Relaxed structures: I4/mmm In(101) on I4/mmm ZrAl3(001)

5 cells of In(101) on 3 of ZrAl3(001), with [1-3-1] along [1-10]; the film is strained by +2.0% and −1.6% in the plane and −0.1% along its normal. The learned potential PET-MAD placed the film on the substrate, for up to three pairs of terminations. DFT then relaxed up to 6 Å on each side of the interface, with the rest of the substrate held and the rest of the film rigid, and the same atoms of each slab alone.

The interface (Al36In25Zr12), relaxed in r2SCAN+rVV10:
73
Lattice="3.994 3.994 0 -7.988 3.994 0 0 0 40.96" pbc="T T F"
Al -0.006 1.996 6.56
Al -5.994 3.993 6.562
Al -2 3.993 6.562
Al 1.994 3.993 6.562
Al -4 5.99 6.56
Al -0.006 5.99 6.56
Al -3.999 3.994 8.665
Al -0.005 3.994 8.665
Al 3.989 3.994 8.665
Zr -2.001 1.996 8.761
Zr 1.993 1.996 8.761
Zr -2.001 5.99 8.761
Al -0.004 1.997 10.796
Al -5.995 3.994 10.795
Al -2.001 3.994 10.795
Al 1.994 3.994 10.795
Al -3.998 5.991 10.796
Al -0.003 5.99 10.796
Zr -1.997 1.997 12.814
Zr 1.997 1.997 12.814
Zr -1.997 5.991 12.814
Al 0 0 12.926
Al -3.994 3.994 12.926
Al 0 3.994 12.926
Al -3.994 1.997 15.067
Al 0 1.997 15.067
Al -5.991 3.994 15.067
Al -1.997 3.994 15.067
Al 1.997 3.994 15.067
Al -3.994 5.991 15.067
Al -1.994 1.995 17.194
Al -5.988 5.99 17.189
Al -1.995 5.989 17.199
Zr -7.985 3.993 17.321
Zr -3.991 3.991 17.324
Zr 0.003 3.993 17.322
Al 2.001 3.992 19.346
Al -3.984 2 19.36
Al 0.006 1.997 19.351
Al -5.984 3.986 19.364
Al -1.995 3.995 19.367
Al -3.995 5.977 19.356
Al -1.973 1.993 21.356
Al 1.99 1.997 21.359
Zr 0.016 3.996 21.398
Al -1.996 5.984 21.353
Zr -3.994 7.977 21.381
Zr -3.993 3.984 21.452
In 2.037 4.021 23.815
In -1.545 3.285 23.926
In -6.41 4.634 23.879
In -3.633 5.856 23.859
In -0.352 6.094 23.877
In -0.928 1.558 26.494
In 2.248 2.313 26.471
In -3.295 3.965 26.672
In -0.067 4.734 26.681
In -2.504 7.113 26.652
In -2.377 2.394 29.395
In 0.819 3.193 29.395
In -7.968 3.992 29.395
In -4.773 4.79 29.395
In -1.578 5.589 29.395
In -4.217 2.912 32.02
In -1.021 3.711 32.02
In 2.174 4.51 32.02
In -6.613 5.308 32.02
In -3.418 6.107 32.02
In -0.462 1.852 34.721
In -6.053 3.45 34.721
In -2.858 4.249 34.721
In 0.337 5.048 34.721
In -5.255 6.645 34.721

The strained slab of I4/mmm In(101) alone (In25), relaxed in r2SCAN+rVV10:
25
Lattice="3.994 3.994 0 -7.988 3.994 0 0 0 24" pbc="T T F"
In -4.454 2.477 6.615
In -1.258 3.275 6.617
In 1.937 4.074 6.617
In -6.85 4.873 6.617
In -3.655 5.671 6.616
In -0.635 1.526 9.307
In -6.227 3.123 9.307
In -3.032 3.922 9.306
In 0.163 4.722 9.307
In -5.428 6.319 9.307
In -2.535 2.119 11.987
In 0.661 2.918 11.987
In -4.931 4.516 11.987
In -1.736 5.314 11.987
In -4.132 7.711 11.987
In -4.374 2.637 14.611
In -1.179 3.436 14.611
In 2.016 4.235 14.611
In -6.771 5.034 14.611
In -3.576 5.832 14.611
In -0.62 1.578 17.313
In -6.211 3.175 17.313
In -3.016 3.974 17.313
In 0.179 4.773 17.313
In -5.412 6.37 17.313

The interface (Al36In25Zr12), relaxed in r2SCAN+rVV10:
73
Lattice="3.994 3.994 0 -7.988 3.994 0 0 0 40.96" pbc="T T F"
Al -2 1.998 6.527
Al 1.994 1.998 6.527
Al -2 5.992 6.527
Zr -3.996 3.992 6.699
Zr -0.002 3.992 6.699
Zr 3.992 3.992 6.699
Al -3.994 1.996 8.654
Al 0 1.996 8.654
Al -5.99 3.995 8.654
Al -1.996 3.995 8.654
Al 1.998 3.995 8.654
Al -3.994 5.99 8.654
Zr -7.984 3.992 10.671
Zr -3.99 3.992 10.671
Zr 0.004 3.992 10.671
Al -1.994 1.995 10.839
Al -5.988 5.989 10.839
Al -1.994 5.989 10.839
Al -3.994 1.997 12.929
Al 0 1.997 12.929
Al -5.991 3.994 12.929
Al -1.997 3.994 12.929
Al 1.997 3.994 12.929
Al -3.994 5.991 12.929
Al 0 0 15.071
Al -3.994 3.994 15.071
Al 0 3.994 15.071
Zr -1.997 1.997 15.183
Zr 1.997 1.997 15.183
Zr -1.997 5.991 15.183
Al -0.002 1.991 17.212
Al -5.999 3.994 17.217
Al -2.002 3.99 17.208
Al 1.996 3.988 17.217
Al -4.002 5.989 17.212
Al -0.005 5.988 17.204
Zr -2.007 1.989 19.252
Zr 1.986 1.99 19.278
Al -4.008 3.991 19.326
Al -0.005 3.984 19.325
Zr -2.006 5.983 19.252
Al 3.985 3.986 19.378
Al -0.021 1.995 21.423
Al -5.998 3.974 21.427
Al -2.003 3.986 21.357
Al 1.984 4.002 21.437
Al -3.99 5.977 21.429
Al -0.012 5.988 21.352
In -3.692 3.704 23.723
In -0.288 4.353 23.741
In 2.038 2.055 23.828
In -1.15 1.276 24.021
In -2.792 6.827 24.018
In -2.694 2.24 26.616
In 0.53 3.044 26.602
In 3.736 3.813 26.633
In -5.015 4.601 26.571
In -1.823 5.387 26.626
In 0.978 1.387 29.35
In -4.614 2.984 29.35
In -1.419 3.783 29.35
In 1.777 4.582 29.35
In -3.815 6.18 29.35
In -0.862 1.905 31.975
In 2.333 2.703 31.975
In -6.454 3.502 31.975
In -3.258 4.301 31.975
In -0.063 5.1 31.975
In -2.699 2.443 34.677
In 0.496 3.242 34.677
In 3.692 4.04 34.677
In -5.095 4.839 34.677
In -1.9 5.638 34.677
